Relaxed structures from a DFT study of a Ga vacancy near the interface of Al2O3 on GaN(0001)

They can include metastable forms and reference structures, such as a clean host or a free molecule. Learned potentials proposed many of the starting structures, and made any amorphous part.

A periodic cell (Al104Ga149H8N150O158, charge +1), relaxed in HSE06:
569
Lattice="11.037 11.47 0 -11.92 11.47 0 -0.3313 -0.3754 23.6772" pbc="T T T"
N -3.622 5.509 0.042
N 0.827 10.086 0.044
N 0.327 21.569 0.032
N 2.506 3.985 0.084
N -0.521 4.796 0.135
N -3.196 13.94 0.121
N 8.3 13.947 0.113
N 2.075 15.469 0.07
N -1.001 16.27 0.118
N 0.318 1.688 0.199
N 4.633 6.207 0.167
N -4.524 8.56 0.154
N -7.594 9.367 0.182
N 4.02 9.354 0.214
N -5.386 11.643 0.24
N 6.105 11.661 0.238
N -0.117 13.169 0.198
N 4.287 17.743 0.166
N 1.69 7.083 0.28
N -1.432 7.841 0.294
N -2.309 10.887 0.275
N 9.133 10.902 0.276
N 1.193 18.545 0.26
N -1.978 19.347 0.314
N -4.285 17.076 0.408
N -4.953 17.969 0.573
Ga -8.953 10.626 0.746
Ga -6.803 12.922 0.686
Ga 4.724 12.954 0.683
Ga -9.787 13.666 0.714
Ga 1.722 13.651 0.704
Ga 6.91 15.221 0.677
Ga 3.868 15.943 0.749
Ga -1.005 3.024 0.78
Ga 4.286 4.483 0.785
Ga 1.235 5.26 0.808
Ga -1.902 6.012 0.808
Ga -4.933 6.755 0.772
Ga 3.534 7.557 0.847
Ga 0.35 8.357 0.845
Ga -5.825 9.82 0.83
Ga 2.606 10.605 0.752
Ga -0.49 11.328 0.799
Ga -1.447 14.473 0.801
Ga -4.671 14.947 0.816
Ga 0.808 16.706 0.802
Ga 3.018 19.048 0.819
Ga -0.134 19.877 0.845
Ga -0.988 22.817 0.805
Ga -2.795 9.078 0.886
Ga 8.453 9.142 0.918
Ga 5.837 9.788 0.859
Ga -3.612 12.157 0.862
Ga 7.855 12.228 0.854
Ga -2.067 17.587 0.97
N 2.106 2.203 2.68
N -0.98 2.983 2.727
N 4.301 4.484 2.74
N -4.957 6.793 2.729
N -8.949 10.624 2.706
N 2.55 10.623 2.71
N -0.522 11.375 2.739
N 10.944 11.381 2.742
N -6.74 12.912 2.671
N 4.744 12.923 2.668
N 1.671 13.673 2.671
N -1.421 14.445 2.736
N -4.526 15.187 2.714
N 6.95 15.21 2.674
N 3.859 15.967 2.709
N 0.776 16.732 2.739
N 1.227 5.269 2.75
N -1.871 6.023 2.755
N 3.438 7.57 2.779
N 0.351 8.336 2.777
N -2.761 9.095 2.806
N 8.714 9.107 2.837
N -5.84 9.856 2.763
N 5.658 9.866 2.796
N -3.631 12.162 2.781
N 7.845 12.178 2.779
N -2.293 17.487 2.818
N 2.981 19.036 2.752
N -0.108 19.805 2.769
N 6.541 6.804 2.894
Ga 2.997 12.405 3.346
Ga 5.197 14.693 3.335
Ga 0.346 1.705 3.365
Ga 2.542 3.983 3.374
Ga -0.536 4.76 3.391
Ga -3.641 5.507 3.362
Ga 4.792 6.29 3.354
Ga 1.681 7.05 3.401
Ga -1.419 7.808 3.396
Ga -4.526 8.571 3.408
Ga -7.619 9.359 3.375
Ga 3.883 9.357 3.38
Ga 0.806 10.111 3.405
Ga -2.292 10.878 3.406
Ga 9.169 10.897 3.411
Ga -5.418 11.652 3.376
Ga 6.068 11.663 3.378
Ga -8.501 12.408 3.351
Ga -0.079 13.159 3.368
Ga -3.184 13.941 3.411
Ga 8.282 13.967 3.375
Ga -6.313 14.686 3.376
Ga 2.11 15.445 3.365
Ga -0.962 16.202 3.441
Ga -4.114 17.001 3.406
Ga 4.315 17.748 3.358
Ga 1.221 18.519 3.397
Ga -1.881 19.319 3.437
Ga 0.342 21.594 3.409
Ga 6.946 8.556 3.452
N 0.345 1.696 5.32
N -2.74 2.479 5.329
N 2.533 3.982 5.33
N -0.539 4.754 5.343
N -3.633 5.522 5.312
N 4.742 6.285 5.338
N 1.659 7.045 5.349
N -1.419 7.811 5.344
N -4.514 8.59 5.348
N -7.616 9.357 5.322
N 3.867 9.361 5.335
N 0.786 10.109 5.347
N -2.292 10.88 5.349
N -5.403 11.651 5.319
N 6.076 11.664 5.327
N -8.499 12.405 5.306
N 2.982 12.41 5.303
N -0.093 13.162 5.32
N -3.176 13.932 5.347
N -6.279 14.69 5.317
N 5.2 14.701 5.293
N 2.098 15.455 5.319
N 4.314 17.763 5.309
N 1.218 18.513 5.341
N 0.339 21.577 5.347
N 6.971 8.607 5.402
N 9.185 10.891 5.356
N -0.97 16.213 5.369
N -4.055 16.968 5.351
N -1.86 19.282 5.368
Ga 4.306 4.506 5.938
Ga 6.523 6.797 5.937
Ga 3.875 15.972 5.928
Ga -0.091 -0.078 5.997
Ga 2.099 2.203 5.979
Ga -0.972 2.969 5.981
Ga -4.074 3.743 5.954
Ga 1.222 5.265 5.992
Ga -1.869 6.027 5.968
Ga -4.95 6.797 5.952
Ga -8.048 7.568 5.952
Ga 3.431 7.568 5.957
Ga 0.345 8.323 5.99
Ga -2.734 9.09 5.979
Ga 8.741 9.106 5.998
Ga -5.847 9.867 5.962
Ga 5.632 9.88 5.972
Ga -8.937 10.629 5.977
Ga 2.547 10.63 5.978
Ga -0.526 11.383 5.999
Ga -3.632 12.141 5.974
Ga 7.846 12.161 5.967
Ga -6.738 12.912 5.959
Ga 4.744 12.924 5.952
Ga 1.666 13.67 5.978
Ga -1.406 14.424 6
Ga -4.513 15.202 5.975
Ga 0.793 16.731 6.002
Ga -2.307 17.493 5.989
Ga -0.096 19.795 5.998
N 2.094 2.2 7.937
N -0.961 2.957 7.94
N -4.066 3.745 7.902
N 4.309 4.508 7.88
N -1.873 6.024 7.918
N -4.939 6.815 7.895
N 6.541 6.813 7.894
N -8.051 7.573 7.899
N 3.421 7.58 7.909
N 0.345 8.317 7.945
N -2.715 9.092 7.927
N -5.848 9.881 7.907
N 5.628 9.89 7.918
N -8.947 10.627 7.922
N 2.529 10.636 7.927
N -11.993 11.378 7.95
N -3.628 12.135 7.921
N 7.854 12.147 7.917
N -6.747 12.915 7.9
N 4.732 12.927 7.898
N 1.655 13.672 7.936
N -4.508 15.204 7.916
N 3.871 15.984 7.87
N -2.308 17.492 7.931
N -0.09 19.784 7.945
N -3.149 20.568 7.941
N 1.214 5.262 7.963
N -0.516 11.376 7.954
N -1.398 14.418 7.951
N 0.78 16.731 7.966
Ga -2.742 2.459 8.54
Ga 2.566 3.98 8.542
Ga -6.71 6.3 8.489
Ga 4.768 6.303 8.48
Ga -4.501 8.616 8.516
Ga 6.976 8.617 8.505
Ga -7.616 9.363 8.538
Ga 3.86 9.37 8.539
Ga -3.182 13.919 8.541
Ga -6.292 14.702 8.505
Ga 5.194 14.708 8.505
Ga 2.134 15.446 8.545
Ga 0.345 1.673 8.626
Ga -0.575 4.751 8.579
Ga -3.636 5.53 8.558
Ga 1.675 7.058 8.575
Ga -1.413 7.79 8.586
Ga -10.69 10.087 8.612
Ga 0.792 10.085 8.617
Ga -2.283 10.878 8.583
Ga 9.194 10.888 8.581
Ga -5.41 11.67 8.559
Ga 6.073 11.679 8.55
Ga -8.502 12.4 8.578
Ga 2.982 12.405 8.586
Ga -0.086 13.136 8.636
Ga -1.012 16.218 8.582
Ga -4.081 17.001 8.552
Ga 1.239 18.529 8.576
Ga -1.852 19.263 8.587
N -6.695 6.318 10.413
N 4.781 6.324 10.404
N -4.488 8.668 10.448
N 6.992 8.67 10.438
N -6.294 14.723 10.428
N 5.193 14.729 10.431
N -2.737 2.464 10.476
N 2.596 3.979 10.503
N -3.663 5.537 10.521
N -1.408 7.757 10.541
N -7.625 9.374 10.477
N 3.852 9.385 10.479
N -2.259 10.889 10.531
N 9.22 10.895 10.526
N -5.434 11.718 10.507
N 6.056 11.725 10.493
N -8.526 12.394 10.53
N 2.96 12.404 10.543
N -3.176 13.926 10.472
N 2.162 15.444 10.504
N -4.106 17.005 10.513
N -1.846 19.227 10.537
N 0.34 1.64 10.62
N -0.604 4.748 10.555
N 1.696 7.03 10.561
N -10.677 10.022 10.574
N 0.805 10.022 10.584
N -0.088 13.106 10.634
N -1.04 16.216 10.552
N 1.26 18.503 10.556
Ga 1.222 5.219 11.005
Ga 5.637 9.929 11.039
Ga -4.53 15.191 11.029
Ga 0.788 16.689 10.99
Ga -1.005 2.934 11.142
Ga -4.085 3.723 11.054
Ga 4.375 4.562 11.056
Ga -4.964 6.872 11.066
Ga 6.512 6.875 11.054
Ga -7.985 7.586 11.082
Ga 3.49 7.593 11.066
Ga -2.703 9.111 11.091
Ga 8.775 9.116 11.076
Ga -5.847 9.92 11.059
Ga -1.442 14.399 11.129
Ga 3.937 16.026 11.07
Ga 2.118 2.215 11.184
Ga -8.941 10.612 11.197
Ga 2.541 10.622 11.21
Ga -3.639 12.147 11.165
Ga 7.842 12.151 11.168
Ga -6.781 12.99 11.157
Ga 4.719 12.99 11.155
Ga 1.687 13.688 11.217
Ga -0.1 19.711 11.243
Ga -1.943 6.024 11.27
Ga 0.341 8.239 11.251
Ga -11.988 11.276 11.289
Ga -0.506 11.271 11.301
Ga -2.385 17.494 11.254
H -3.596 12.128 12.706
H 7.883 12.123 12.709
O 1.09 5.028 12.839
O -4.89 7.384 12.833
O 6.589 7.404 12.816
O -4.611 14.831 12.847
O 0.679 16.507 12.82
O -7.589 7.495 12.884
O 3.887 7.526 12.867
O -2.4 8.965 12.923
O -6.148 9.982 12.875
O 5.35 10.018 12.856
O -7.153 13.407 12.929
O 4.407 13.357 12.94
O 6.878 14.85 12.879
O 4.313 16.221 12.925
O -7.15 16.257 12.903
O -2.833 20.449 12.909
O 1.822 2.444 13.023
O -1.083 3.009 13.084
O -2.439 6.142 13.138
O -0.24 10.709 13.102
O -8.921 10.827 13.082
O 2.562 10.867 13.1
O 1.401 13.948 13.066
O -1.524 14.472 13.062
O -2.886 17.623 13.112
O -0.684 22.186 13.089
O 0.228 7.857 13.166
O -0.202 19.334 13.154
Al -3.771 19.16 13.633
Al -3.334 7.676 13.658
Al -6.323 14.771 13.707
Al 5.161 14.756 13.741
Al 0.516 3.582 13.783
Al -6.18 8.372 13.801
Al 5.298 8.404 13.773
Al -3.2 14.353 13.849
Al 0.057 15.078 13.769
Al -2.751 2.913 13.888
Al 4.036 6.09 13.887
Al 0.835 6.379 13.936
Al -7.319 10.873 13.931
Al 4.191 10.932 13.903
Al 3.598 17.531 13.913
Al 0.418 17.858 13.913
Al -0.902 9.202 14.066
Al -1.344 20.682 14.051
Al -10.345 11.139 14.293
Al 1.138 11.138 14.315
Al -9.069 13.842 14.476
Al 2.355 13.893 14.577
O 2.437 6.21 14.743
O -3.253 12.798 14.749
O -0.287 5.249 14.845
O 6.981 8.638 14.827
O 8.214 12.814 14.763
O -0.725 16.708 14.775
O 1.996 17.665 14.756
Al -2.139 5.748 14.914
O -4.509 8.617 14.852
O 4.253 9.445 14.933
O -7.81 15.04 14.947
Al -2.567 17.213 14.874
O 5.095 6.875 15.026
O -7.231 9.406 14.972
O -6.385 11.922 14.992
O 5.084 11.947 15.029
O 3.668 15.045 15.018
O -6.391 6.855 15.061
O -1.83 7.631 15.111
O -2.95 15.496 15.124
O -2.261 19.102 15.081
O 0.426 0.784 15.175
O -2.504 4.031 15.188
O -2.028 10.242 15.215
O 9.454 10.258 15.213
O -8.872 12.201 15.201
O -0.02 12.263 15.174
O -5.262 14.422 15.176
O 6.208 14.458 15.231
O 0.278 21.102 15.226
O 1.375 3.135 15.341
O 0.718 9.631 15.251
O 2.579 12.247 15.256
Al -1.768 11.964 15.36
Al 9.711 11.984 15.365
O 0.861 14.65 15.383
Al -4.895 12.63 15.565
Al 6.577 12.656 15.588
O -4.377 17.419 15.647
O -3.945 5.949 15.673
Al -3.51 9.636 15.93
Al 7.968 9.654 15.92
Al -4.975 7.324 16.124
Al 6.514 7.335 16.07
Al -4.456 15.678 16.209
Al -4.013 4.23 16.295
Al 2.425 6.503 16.488
O -4.224 11.088 16.54
Al -7.416 12.298 16.472
Al 4.047 12.322 16.504
Al 1.993 17.946 16.505
Al 0.637 1.989 16.619
Al -0.162 5.095 16.646
Al 4.069 9.186 16.612
O 7.255 11.099 16.552
Al -0.556 16.477 16.56
Al -7.411 9.148 16.658
Al 0.172 13.42 16.651
Al -7.631 15.416 16.652
Al 3.915 15.42 16.745
O -1.132 1.453 16.84
O -8.9 8.207 16.85
O 2.606 8.224 16.837
O 0.754 6.528 16.898
Al 0.979 9.084 16.903
O -1.59 12.873 16.853
O -2.148 17.276 16.887
O 0.327 17.9 16.899
Al 0.55 20.582 16.873
O -1.747 5.851 16.988
Al -1.857 7.633 17.021
Al -2.291 19.072 16.977
O -3.508 8.287 17.088
O 7.985 8.283 17.056
O -5.775 12.9 17.18
O 5.703 12.92 17.206
O -8.108 13.827 17.249
O -6.034 15.965 17.239
O 5.337 8.085 17.281
O 3.366 13.838 17.316
O 3.22 5.207 17.383
O -6.156 8.051 17.354
O 5.485 15.99 17.387
O 2.797 16.676 17.429
O -1.132 20.348 17.42
O -0.003 3.57 17.503
O -0.705 8.911 17.463
O -7.513 10.748 17.453
O 3.982 10.755 17.458
O -0.49 15.007 17.524
O -3.411 15.266 17.704
O -2.964 3.832 17.779
Al -1.904 2.475 18.017
Al -2.362 13.907 18.013
Al -4.781 11.826 18.055
Al 6.707 11.853 18.064
O -10.39 12.883 18.12
O 1.041 12.861 18.148
O 1.571 9.842 18.493
O -9.943 9.858 18.474
Al -2.81 16.812 18.553
Al -2.418 5.373 18.706
O 8.064 12.66 18.741
O -3.44 12.647 18.751
Al -8.688 13.774 18.907
O -2.244 18.626 18.946
O -1.768 7.257 19.037
Al 5.05 7.672 18.955
Al 2.866 13.797 19.009
Al -6.096 16.089 19.003
Al -6.42 7.685 19.071
Al -1.609 20.828 19.069
Al -1.208 9.283 19.157
O -5.583 10.797 19.242
O 5.922 10.792 19.24
Al 1.087 11.435 19.223
Al -10.378 11.459 19.209
Al 5.447 16.122 19.215
O 2.126 3.683 19.328
O 4.671 6.01 19.34
O 8.71 10.115 19.343
O -0.635 11.01 19.347
O -1.068 22.53 19.294
Al 0.305 3.497 19.387
O -0.767 4.983 19.439
Al 2.94 5.31 19.373
O -6.844 6.022 19.435
O -7.754 8.814 19.425
O 3.777 8.8 19.428
O -2.8 10.126 19.39
Al 4.091 10.65 19.351
Al -7.399 10.653 19.351
Al -0.151 14.92 19.388
O 1.673 15.144 19.379
Al 2.473 16.791 19.378
O -0.916 2.218 19.508
O 1.693 6.641 19.473
O -1.394 13.666 19.52
O -1.259 16.4 19.486
O -4.437 16.693 19.481
O 1.2 18.108 19.47
O -8.537 12.079 19.595
O 2.96 12.069 19.605
O -7.12 14.771 19.636
Al 1.478 19.912 19.646
O -3.943 5.218 19.714
Al 1.967 8.443 19.676
Al -2.076 11.958 19.682
Al 9.419 11.999 19.684
O 4.357 14.761 19.691
Al -0.186 6.674 19.834
O 6.526 8.063 19.792
Al 7.136 9.683 19.79
Al -0.674 18.133 19.796
O -5 8.11 19.949
Al -4.378 9.698 19.876
O 0.147 8.503 20.118
O -0.366 19.972 20.064
O -10.351 11.19 21.134
O 1.16 11.174 21.144
Al -4.33 16.565 21.224
O 0.552 3.659 21.306
O 3.124 5.1 21.264
O -7.52 10.624 21.318
O 4.002 10.616 21.318
O -5.2 13.591 21.317
O 6.286 13.579 21.347
O 0.061 15.101 21.331
O 2.59 16.61 21.306
O -2.627 12.112 21.424
O 8.83 12.072 21.4
O 2.096 8.646 21.493
O -9.468 8.653 21.464
O 2.949 13.753 21.543
Al -6.699 14.43 21.509
O 5.361 16.258 21.536
O -2.511 3.864 21.589
O -0.7 6.318 21.565
Al 6.629 7.957 21.584
O 7.26 9.613 21.594
O -4.248 9.767 21.645
O -8.497 13.76 21.554
Al 4.794 14.426 21.572
O -3.041 15.389 21.614
O -6.036 16.256 21.592
O -1.197 17.807 21.554
Al -3.876 5.14 21.661
O -3.464 6.932 21.733
O -6.665 7.651 21.748
O -1.447 9.262 21.741
Al -8.764 11.931 21.677
Al 2.737 11.917 21.679
O 4.916 7.62 21.78
Al 0.508 9.579 21.779
O -3.964 18.264 21.773
O -1.92 20.707 21.755
Al 0.017 21.066 21.767
Al 2.25 3.654 21.881
Al -0.866 4.526 21.938
Al -4.857 8.075 21.895
Al -3.609 13.594 21.908
Al 7.895 13.616 21.91
Al 1.78 15.112 21.851
Al -1.343 16.018 21.89
Al -7.837 9.006 22.003
Al 3.719 9.009 22.045
Al 4.026 17.373 21.98
Al 4.5 5.865 22.074
Al -1.851 7.528 22.147
Al -2.712 10.471 22.132
Al 8.737 10.453 22.146
Al -2.338 18.997 22.169
H -0.03 1.295 22.858
H 1.377 6.736 22.939
H -5.683 11.228 22.899
H 5.791 11.251 22.897
H -0.471 12.775 22.856
H 0.872 18.201 22.919
N -8.851 11.978 23.65
N 2.66 11.975 23.652
N -6.681 14.321 23.664
N 4.811 14.343 23.651
